Relaxed surfaces of MnIrNi6 (Fm-3m)

Miller indices refer to the conventional cell with roughly a = 7.2 Å. A slab's termination, or an adsorbate's site, needn't be the most stable one. Unless it was free, the lattice is the bulk crystal's, which may come from another functional.

A (111) slab with Ni8 beyond the crystal's formula (Ir4Mn4Ni32, net moment 43.7 μB), relaxed in r2SCAN:
40
Lattice="5.0605 0 0 0 8.765 0 0 0 22.5837" pbc="T T F"
Ni 1.296 0.723 7.222
Ni 3.765 0.723 7.222
Ir 0 2.923 7.235
Ni 2.53 2.897 7.196
Ni 1.259 5.142 7.213
Ni 3.801 5.142 7.213
Ni 0 7.284 7.24
Ni 2.53 7.305 7.266
Ni 1.27 2.188 9.237
Ni 3.79 2.188 9.237
Ni 0 4.388 9.231
Mn 2.53 4.385 9.213
Ni 1.279 6.584 9.224
Ni 3.782 6.584 9.224
Ni 2.53 8.748 9.228
Mn 0 8.764 9.222
Ir 2.53 1.448 11.307
Ni 0 1.46 11.295
Ni 1.265 3.652 11.292
Ni 3.795 3.652 11.292
Ni 2.53 5.844 11.288
Ir 0 5.857 11.276
Ni 1.265 8.035 11.292
Ni 3.795 8.035 11.292
Ni 1.26 5.116 13.347
Ni 3.8 5.116 13.347
Ni 1.251 0.72 13.36
Ni 3.809 0.72 13.36
Mn 0 2.919 13.37
Ni 2.53 2.917 13.353
Ni 0 7.321 13.355
Mn 2.53 7.306 13.361
Ni 0 0 15.318
Ni 2.53 0.02 15.343
Ir 2.53 4.381 15.349
Ni 1.271 2.162 15.371
Ni 3.79 2.162 15.371
Ni 0 4.407 15.388
Ni 1.234 6.581 15.362
Ni 3.826 6.581 15.362

A (111) slab with IrNi3 beyond the crystal's formula (Ir3Mn2Ni15, net moment 22.3 μB), relaxed in r2SCAN:
20
Lattice="5.0605 0 0 -2.5302 4.3825 0 0 0 22.5837" pbc="T T F"
Ni 1.28 0.739 7.178
Ni 3.78 0.739 7.178
Ir 0 2.922 7.222
Ni 2.53 2.904 7.178
Mn 0 0 9.206
Ni 2.53 0 9.228
Ni 1.266 2.191 9.228
Ni 3.795 2.191 9.228
Ni 0 1.461 11.292
Ir 2.53 1.461 11.292
Ni -1.265 3.652 11.292
Ni 1.265 3.652 11.292
Ni 1.266 0.731 13.356
Ni 3.795 0.731 13.356
Mn 0 2.922 13.378
Ni 2.53 2.921 13.356
Ir 0 0 15.362
Ni 2.53 0.017 15.405
Ni 1.28 2.183 15.405
Ni 3.78 2.183 15.405

A (111) slab with MnNi11 beyond the crystal's formula (IrMn2Ni17, net moment 21.9 μB), relaxed in r2SCAN:
20
Lattice="5.0605 0 0 -2.5302 4.3825 0 0 0 22.5837" pbc="T T F"
Ni 1.283 0.741 7.252
Ni 3.777 0.741 7.252
Ni 0 2.922 7.268
Ni 2.53 2.901 7.252
Mn 0 0 9.229
Ni -1.255 2.197 9.236
Ni 1.255 2.197 9.236
Ni 0 4.371 9.236
Ni 0 1.461 11.292
Ir 2.53 1.461 11.292
Ni -1.265 3.652 11.292
Ni 1.265 3.652 11.292
Ni 1.255 0.725 13.347
Ni 3.805 0.725 13.347
Ni 2.53 2.933 13.347
Mn 0 2.922 13.355
Ni 0 0 15.316
Ni 2.53 0.021 15.331
Ni 1.283 2.181 15.331
Ni 3.777 2.181 15.331

A (111) slab with Ir3Ni beyond the crystal's formula (Ir5Mn2Ni13, net moment 19.9 μB), relaxed in r2SCAN:
20
Lattice="5.0605 0 0 -2.5302 4.3825 0 0 0 22.5837" pbc="T T F"
Ir 3.797 0.73 7.109
Ni 1.283 0.737 7.152
Ir 0.006 2.918 7.177
Ni 2.534 2.902 7.152
Ni -1.262 2.192 9.226
Ni 1.264 2.192 9.222
Mn -2.515 4.374 9.222
Ni 0.001 4.379 9.226
Ni 0 1.461 11.292
Ir 2.53 1.461 11.292
Ni -1.265 3.652 11.292
Ni 1.265 3.652 11.292
Ni 1.262 0.73 13.358
Ni 3.796 0.73 13.362
Mn -0.015 2.93 13.362
Ni 2.529 2.925 13.358
Ni 2.527 0.019 15.432
Ir 5.055 0.003 15.407
Ni 3.777 2.185 15.432
Ir 1.264 2.192 15.475

A (111) slab with Ir8 beyond the crystal's formula (Ir12Mn4Ni24, net moment 39.8 μB), relaxed in r2SCAN:
40
Lattice="5.0605 0 0 0 8.765 0 0 0 22.5837" pbc="T T F"
Ni 1.291 0.776 7.118
Ir 3.781 0.772 7.127
Ni 2.483 2.914 7.137
Ni 1.279 5.086 7.117
Ir 3.799 5.085 7.121
Ir 0.026 7.302 7.091
Ir 2.497 7.305 7.13
Ir 0.02 2.924 7.178
Mn 0.023 0.007 9.23
Ni 2.538 0.008 9.221
Ni 1.269 2.198 9.217
Ni 3.795 2.189 9.23
Ni 0.004 4.37 9.229
Mn 2.519 4.374 9.223
Ni 1.275 6.575 9.224
Ni 3.787 6.575 9.221
Ir 2.522 1.461 11.294
Ni 5.055 1.463 11.293
Ni 1.265 3.652 11.292
Ni 3.795 3.652 11.292
Ir 0.008 5.844 11.29
Ni 2.536 5.841 11.29
Ni 1.265 8.035 11.292
Ni 3.795 8.035 11.292
Ni 1.255 0.729 13.36
Ni 3.804 0.729 13.363
Mn 0.011 2.93 13.361
Ni 2.526 2.934 13.355
Ni 1.262 5.106 13.366
Ni 3.795 5.115 13.353
Mn 2.507 7.298 13.354
Ni 5.052 7.296 13.363
Ni 0.047 4.39 15.446
Ir 2.51 4.381 15.406
Ir 2.504 0.002 15.492
Ni 1.251 2.218 15.466
Ir 3.791 2.219 15.462
Ni 1.239 6.529 15.466
Ir 3.809 6.532 15.456
Ir 0.033 8.764 15.454

A (111) slab with IrNi11 beyond the crystal's formula (Ir2MnNi17, net moment 18.8 μB), relaxed in r2SCAN:
20
Lattice="5.0605 0 0 -2.5302 4.3825 0 0 0 22.5837" pbc="T T F"
Ni 0 1.449 7.225
Ni 2.53 1.461 7.212
Ni -1.275 3.658 7.225
Ni 1.275 3.658 7.225
Ni 1.269 0.732 9.23
Ni 3.792 0.732 9.23
Ir 0 2.922 9.229
Ni 2.53 2.918 9.23
Mn 0 0 11.292
Ni 2.53 0 11.292
Ni -1.265 2.191 11.292
Ni 1.265 2.191 11.292
Ni 0 1.465 13.353
Ir 2.53 1.461 13.354
Ni -1.262 3.65 13.353
Ni 1.262 3.65 13.353
Ni 1.255 0.725 15.359
Ni 3.806 0.725 15.359
Ni 0 2.922 15.372
Ni 2.53 2.933 15.359
